Relaxed crystal structures

Cu2CdGeTe3S (Cm), relaxed in r2SCAN:
{"group": "Cm", "cell": {"a": 8.489, "b": 8.518, "c": 7.128, "beta": 125.52}, "sites": [["Cu", "4b", 0, 0.2243, 0], ["Cd", "2a", 0.471, 0, 0.4586], ["Ge", "2a", 0.0068, 0, 0.4664], ["Te", "2a", 0.6253, 0, 0.1934], ["Te", "4b", 0.1307, 0.2373, 0.7524], ["S", "2a", 0.0954, 0, 0.215]]}

Cu2CdGeSe2S2 (C2), relaxed in r2SCAN:
{"group": "C2", "cell": {"a": 12.092, "b": 5.626, "c": 5.64, "beta": 117.02}, "sites": [["Cu", "4c", 0.2505, 0, 0.2798], ["Cd", "2a", 0, 0.4955, 0], ["Ge", "2b", 0, 0.015, 0.5], ["Se", "4c", 0.1381, 0.7775, 0.8663], ["S", "4c", 0.1313, 0.2344, 0.4021]]}

Cu2CdGeSe2S2 (Pmn21), relaxed in r2SCAN:
{"group": "Pmn2_1", "cell": {"a": 7.874, "b": 6.732, "c": 6.463}, "sites": [["Cu", "4b", 0.2497, 0.1538, 0.995], ["Cd", "2a", 0, 0.3337, 0.4682], ["Ge", "2a", 0, 0.6814, 0.97], ["Se", "2a", 0, 0.3377, 0.8791], ["Se", "2a", 0, 0.7055, 0.3388], ["S", "4b", 0.2287, 0.8472, 0.8457]]}

Cu2MgGeSe4 (I-42m), relaxed in r2SCAN:
{"group": "I-42m", "cell": {"a": 5.721, "c": 11.052}, "sites": [["Cu", "4d", 0, 0.5, 0.25], ["Mg", "2a", 0, 0, 0], ["Ge", "2b", 0, 0, 0.5], ["Se", "8i", 0.2357, 0.2357, 0.3678]]}

Cu2BeGeSe4 (I-42m), relaxed in r2SCAN:
{"group": "I-42m", "cell": {"a": 5.382, "c": 11.213}, "sites": [["Cu", "4d", 0, 0.5, 0.25], ["Be", "2a", 0, 0, 0], ["Ge", "2b", 0, 0, 0.5], ["Se", "8i", 0.238, 0.238, 0.1225]]}

Cu2BeGeSe4 (I-4), relaxed in r2SCAN:
{"group": "I-4", "cell": {"a": 5.503, "c": 10.701}, "sites": [["Cu", "2a", 0, 0, 0], ["Cu", "2c", 0, 0.5, 0.25], ["Be", "2d", 0, 0.5, 0.75], ["Ge", "2b", 0, 0, 0.5], ["Se", "8g", 0.2616, 0.238, 0.1316]]}
